Relaxed crystal structures

CuZn3Te4 (P-43m), relaxed in PBE:
{"group": "P-43m", "cell": {"a": 6.104}, "sites": [["Cu", "1a", 0, 0, 0], ["Zn", "3c", 0, 0.5, 0.5], ["Te", "4e", 0.2442, 0.2442, 0.2442]]}

Cu3ZnTe4 (P-3m1), relaxed in PBE:
{"group": "P-3m1", "cell": {"a": 7.993, "c": 7.997}, "sites": [["Zn", "2d", "1/3", "2/3", 0.1005], ["Cu", "6i", 0.8338, 0.1662, 0.0812], ["Te", "2d", "1/3", "2/3", 0.7616], ["Te", "6i", 0.8403, 0.1597, 0.7538]]}

CuZnTe2 (P3m1), relaxed in PBE:
{"group": "P3m1", "cell": {"a": 4.096, "c": 7.842}, "sites": [["Zn", "1b", "1/3", "2/3", 0.1], ["Te", "1b", "1/3", "2/3", 0.7606], ["Cu", "1c", "2/3", "1/3", 0.9134], ["Te", "1c", "2/3", "1/3", 0.2559]]}

CuZnTe2 (I-42d), relaxed in PBE:
{"group": "I-42d", "cell": {"a": 6.038, "c": 12.058}, "sites": [["Cu", "4a", 0, 0, 0], ["Zn", "4b", 0, 0, 0.5], ["Te", "8d", 0.2361, 0.25, 0.125]]}

NiCuBe6 (P-6m2), relaxed in PBE:
{"group": "P-6m2", "cell": {"a": 4.637, "c": 3.735}, "sites": [["Ni", "1c", "1/3", "2/3", 0], ["Be", "3j", 0.8371, 0.1629, 0], ["Cu", "1f", "2/3", "1/3", 0.5], ["Be", "3k", 0.1675, 0.8325, 0.5]]}

CuZn3Te4 (P63mc), relaxed in PBE:
{"group": "P6_3mc", "cell": {"a": 8.586, "c": 7.126}, "sites": [["Cu", "2b", "1/3", "2/3", 0], ["Zn", "6c", 0.8333, 0.1667, 0], ["Te", "2b", "1/3", "2/3", 0.3625], ["Te", "6c", 0.8292, 0.1708, 0.3742]]}

CuZnTe2 (Pmc21), relaxed in PBE:
{"group": "Pmc2_1", "cell": {"a": 4.19, "b": 7.368, "c": 7.116}, "sites": [["Cu", "2a", 0, 0.3334, 0], ["Zn", "2b", 0.5, 0.8316, -0.0014], ["Te", "2a", 0, 0.3442, 0.3597], ["Te", "2b", 0.5, 0.8278, 0.3725]]}

CuZn2Te3 (Cmc21), relaxed in PBE:
{"group": "Cmc2_1", "cell": {"a": 4.268, "b": 22.167, "c": 7.13}, "sites": [["Cu", "4a", 0, 0.9446, 0], ["Zn", "4a", 0, 0.2801, -0.0083], ["Zn", "4a", 0, 0.6078, -0.0005], ["Te", "4a", 0, 0.948, 0.3589], ["Te", "4a", 0, 0.2789, 0.3662], ["Te", "4a", 0, 0.6066, 0.3722]]}

CuZn2Te3 (Cmc21), relaxed in PBE:
{"group": "Cmc2_1", "cell": {"a": 12.835, "b": 7.415, "c": 7.092}, "sites": [["Cu", "4a", 0, 0.3359, 0], ["Zn", "8b", 0.3348, 0.3317, -0.006], ["Te", "4a", 0, 0.3446, 0.3601], ["Te", "8b", 0.3382, 0.3285, 0.3702]]}

CuZnAs (F-43m), relaxed in PBE:
{"group": "F-43m", "cell": {"a": 5.914}, "sites": [["Zn", "4a", 0, 0, 0], ["Cu", "4b", 0.5, 0.5, 0.5], ["As", "4c", 0.25, 0.25, 0.25]]}

CuZnAs (F-43m), relaxed in PBE:
{"group": "F-43m", "cell": {"a": 5.837}, "sites": [["Zn", "4a", 0, 0, 0], ["As", "4b", 0.5, 0.5, 0.5], ["Cu", "4c", 0.25, 0.25, 0.25]]}

Ni5CuSi2 (P4/mmm), relaxed in PBE:
{"group": "P4/mmm", "cell": {"a": 3.561, "c": 6.906}, "sites": [["Si", "1a", 0, 0, 0], ["Si", "1b", 0, 0, 0.5], ["Cu", "1c", 0.5, 0.5, 0], ["Ni", "1d", 0.5, 0.5, 0.5], ["Ni", "4i", 0, 0.5, 0.2492]]}

CuZn3Te4 (Pmn21), relaxed in PBE:
{"group": "Pmn2_1", "cell": {"a": 8.584, "b": 7.422, "c": 7.138}, "sites": [["Cu", "2a", 0, 0.1668, 0.5], ["Zn", "2a", 0, 0.8333, -0.0014], ["Zn", "4b", 0.2503, 0.3331, -0.0009], ["Te", "2a", 0, 0.1675, 0.8605], ["Te", "2a", 0, 0.8418, 0.3722], ["Te", "4b", 0.2435, 0.329, 0.3723]]}
